Relaxed structures from a DFT study of BHF2 adsorbed on W(110)

They can include metastable forms and reference structures, such as a clean host or a free molecule. Learned potentials proposed many of the starting structures, and made any amorphous part.

A slab (BF2HW64), relaxed in rev-vdW-DF2 with the first 32 atoms held:
68
Lattice="10.9878 0 0 -3.6626 10.3594 0 0 0 22.5" pbc="T T F"
W 0 0 6
W 2.747 0 6
W 5.494 0 6
W 8.241 0 6
W -0.916 2.59 6
W 1.831 2.59 6
W 4.578 2.59 6
W 7.325 2.59 6
W -1.831 5.18 6
W 0.916 5.18 6
W 3.663 5.18 6
W 6.41 5.18 6
W -2.747 7.769 6
W 0 7.769 6
W 2.747 7.769 6
W 5.494 7.769 6
W 0.916 1.295 8.243
W 3.663 1.295 8.243
W 6.41 1.295 8.243
W 9.156 1.295 8.243
W 0 3.885 8.243
W 2.747 3.885 8.243
W 5.494 3.885 8.243
W 8.241 3.885 8.243
W -0.916 6.475 8.243
W 1.831 6.475 8.243
W 4.578 6.475 8.243
W 7.325 6.475 8.243
W -1.831 9.064 8.243
W 0.916 9.064 8.243
W 3.663 9.064 8.243
W 6.41 9.064 8.243
W 2.739 0.005 10.503
W 5.49 0.004 10.49
W 8.238 0.002 10.485
W -0.909 2.586 10.489
W 1.84 2.592 10.483
W 4.585 2.586 10.49
W 7.328 2.588 10.489
W -1.829 5.177 10.489
W 0.913 5.181 10.485
W 3.663 5.18 10.492
W 6.41 5.179 10.497
W -2.741 7.764 10.49
W -0.005 7.772 10.49
W 2.749 7.768 10.487
W 5.494 7.769 10.492
W 7.326 10.35 10.483
W 2.748 3.908 12.634
W 0.942 9.046 12.637
W 6.389 9.056 12.634
W 0.889 1.314 12.692
W 3.693 1.294 12.694
W 6.426 1.296 12.656
W 9.147 1.293 12.658
W -0.002 3.895 12.658
W 5.501 3.886 12.656
W 8.245 3.882 12.658
W -0.911 6.459 12.656
W 1.834 6.476 12.658
W 4.583 6.471 12.664
W 7.326 6.468 12.656
W -1.82 9.036 12.694
W 3.663 9.062 12.658
B 2.062 0.485 14.481
H 0.975 1.252 14.598
F 3.183 1.112 15.061
F -1.819 9.576 15.057

A slab (BF2HW64), relaxed in rev-vdW-DF2 with the first 32 atoms held:
68
Lattice="10.9878 0 0 -3.6626 10.3594 0 0 0 22.5" pbc="T T F"
W 0 0 6
W 2.747 0 6
W 5.494 0 6
W 8.241 0 6
W -0.916 2.59 6
W 1.831 2.59 6
W 4.578 2.59 6
W 7.325 2.59 6
W -1.831 5.18 6
W 0.916 5.18 6
W 3.663 5.18 6
W 6.41 5.18 6
W -2.747 7.769 6
W 0 7.769 6
W 2.747 7.769 6
W 5.494 7.769 6
W 0.916 1.295 8.243
W 3.663 1.295 8.243
W 6.41 1.295 8.243
W 9.156 1.295 8.243
W 0 3.885 8.243
W 2.747 3.885 8.243
W 5.494 3.885 8.243
W 8.241 3.885 8.243
W -0.916 6.475 8.243
W 1.831 6.475 8.243
W 4.578 6.475 8.243
W 7.325 6.475 8.243
W -1.831 9.064 8.243
W 0.916 9.064 8.243
W 3.663 9.064 8.243
W 6.41 9.064 8.243
W 2.747 0 10.486
W 10.982 0.008 10.496
W -0.908 2.596 10.473
W 1.835 2.587 10.492
W 4.577 2.588 10.484
W 7.335 2.588 10.491
W 0.916 5.181 10.494
W 3.663 5.179 10.491
W 6.41 5.178 10.484
W 9.155 5.181 10.491
W -2.747 7.769 10.485
W 0.001 7.77 10.492
W 2.747 7.767 10.49
W 5.489 7.77 10.492
W 1.835 10.355 10.493
W 4.57 10.355 10.492
W -0.001 3.877 12.648
W 5.496 3.883 12.647
W 8.235 3.892 12.649
W 4.578 6.465 12.645
W 6.453 9.034 12.633
W 0.921 1.291 12.655
W 3.666 1.294 12.654
W 6.408 1.306 12.655
W 9.143 1.271 12.738
W 2.748 3.881 12.657
W -0.913 6.472 12.656
W 1.833 6.469 12.657
W 7.327 6.467 12.659
W -1.823 9.062 12.657
W 0.911 9.067 12.651
W 3.667 9.062 12.715
B 7.818 0.543 14.564
H 9.119 0.932 14.59
F 4.124 9.491 14.927
F 7.083 1.251 15.473
